Relaxed structures: Fm-3m SrF2(111) on Fm-3m Rb2PbCl6(111)

3 cells of SrF2(111) on 1 of Rb2PbCl6(111), with [11-2] along [10-1]; the film is strained by +1.4% and +1.4% in the plane and −1.1% along its normal. The learned potential PET-MAD placed the film on the substrate, for up to three pairs of terminations. DFT then relaxed up to 6 Å on each side of the interface, with the rest of the substrate held and the rest of the film rigid, and the same atoms of each slab alone.

The interface (24 Cl, 36 F, 4 Pb, 8 Rb and 18 Sr atoms), relaxed in r2SCAN+rVV10:
90
Lattice="7.1708 0 0 -3.5854 6.2101 0 0 0 56" pbc="T T F"
Cl 1.812 1.059 7.504
Cl 5.348 1.053 7.515
Cl 3.582 4.119 7.501
Rb 0.001 4.142 7.774
Pb 0.003 0.004 8.919
Cl -0.001 2.054 10.441
Cl -1.809 5.188 10.438
Cl 1.814 5.186 10.438
Rb 3.586 2.073 10.484
Rb 0 0 13.391
Cl 3.585 0.002 13.392
Cl 1.794 3.104 13.392
Cl 5.377 3.104 13.392
Pb 3.585 2.07 14.855
Cl 1.794 1.036 16.317
Cl 5.377 1.036 16.317
Rb 0 4.14 16.318
Cl 3.585 4.138 16.317
Cl 0 2.071 19.247
Rb 3.585 2.07 19.246
Cl -1.791 5.174 19.247
Cl 1.791 5.174 19.247
Pb 0 4.14 20.709
Rb 0 0 22.173
Cl -1.791 3.106 22.172
Cl 1.791 3.106 22.172
Cl 0 6.208 22.172
Cl 5.388 0.931 25.115
Cl 1.726 1.094 25.112
Rb 0.017 4.138 25.083
Cl 3.695 4.183 25.113
Pb -3.564 6.209 26.669
Rb 3.606 2.07 27.662
Cl -0.085 2.121 28.041
Cl 1.827 5.055 28.046
Cl -1.668 5.241 28.037
F 3.623 2.066 30.303
F 0.038 4.136 30.536
F -3.546 6.206 30.593
Sr -1.122 2.062 31.237
Sr 2.415 4.168 31.239
Sr -1.177 6.177 31.239
F 4.786 0.037 32.04
F 1.287 2.074 32.04
F 4.801 4.086 32.04
F -1.139 2.063 33.692
F 2.423 4.151 33.692
F -1.166 6.192 33.692
Sr 1.238 2.066 34.508
Sr -2.352 4.132 34.508
Sr 1.233 6.209 34.508
F 3.625 2.065 35.308
F 0.04 4.135 35.308
F -3.546 6.205 35.308
F 1.236 2.067 36.985
F -2.35 4.137 36.985
F 1.236 6.207 36.985
Sr 3.626 2.067 37.794
Sr 0.041 4.137 37.794
Sr -3.545 6.207 37.794
F -1.156 2.065 38.604
F 2.43 4.135 38.604
F -1.156 6.205 38.604
F 3.626 2.067 40.281
F 0.041 4.137 40.281
F -3.545 6.207 40.281
Sr -1.154 2.067 41.09
Sr 2.431 4.137 41.09
Sr -1.154 6.207 41.09
F 1.235 2.065 41.899
F -2.351 4.135 41.899
F 1.235 6.205 41.899
F -1.155 2.067 43.576
F 2.431 4.137 43.576
F -1.155 6.207 43.576
Sr 1.232 2.067 44.388
Sr -2.353 4.137 44.388
Sr 1.232 6.207 44.388
F 3.625 2.066 45.204
F 0.04 4.136 45.204
F -3.546 6.206 45.204
F 1.237 2.065 46.853
F -2.348 4.135 46.853
F 1.237 6.205 46.853
Sr 3.626 2.063 47.664
Sr 0.04 4.133 47.664
Sr -3.545 6.203 47.664
F -1.154 2.063 48.449
F 2.432 4.133 48.449
F -1.154 6.204 48.449

The strained slab of Fm-3m SrF2(111) alone (36 F and 18 Sr atoms), relaxed in r2SCAN+rVV10:
54
Lattice="7.1708 0 0 -3.5854 6.2101 0 0 0 32" pbc="T T F"
F 3.631 2.067 6.992
F 0.046 4.137 6.992
F -3.54 6.207 6.992
Sr -1.151 2.066 7.775
Sr 2.434 4.136 7.775
Sr -1.151 6.206 7.775
F 1.239 2.064 8.59
F -2.347 4.135 8.59
F 1.239 6.205 8.59
F -1.151 2.065 10.236
F 2.434 4.135 10.236
F -1.151 6.205 10.236
Sr 1.238 2.065 11.055
Sr -2.348 4.135 11.055
Sr 1.238 6.205 11.055
F 3.627 2.064 11.867
F 0.042 4.134 11.867
F -3.543 6.204 11.867
F 1.238 2.066 13.544
F -2.347 4.136 13.544
F 1.238 6.206 13.544
Sr 3.629 2.066 14.353
Sr 0.043 4.136 14.353
Sr -3.542 6.206 14.353
F -1.153 2.064 15.162
F 2.432 4.134 15.162
F -1.153 6.204 15.162
F 3.628 2.066 16.84
F 0.043 4.136 16.84
F -3.542 6.206 16.84
Sr -1.152 2.066 17.649
Sr 2.433 4.136 17.649
Sr -1.152 6.206 17.649
F 1.237 2.064 18.458
F -2.348 4.134 18.458
F 1.237 6.204 18.458
F -1.152 2.066 20.135
F 2.433 4.136 20.135
F -1.152 6.206 20.135
Sr 1.235 2.066 20.947
Sr -2.351 4.136 20.947
Sr 1.235 6.206 20.947
F 3.628 2.064 21.762
F 0.042 4.135 21.762
F -3.543 6.205 21.762
F 1.24 2.063 23.412
F -2.345 4.133 23.412
F 1.24 6.203 23.412
Sr 3.628 2.062 24.223
Sr 0.043 4.131 24.223
Sr -3.543 6.202 24.223
F -1.151 2.062 25.008
F 2.434 4.132 25.008
F -1.151 6.202 25.008
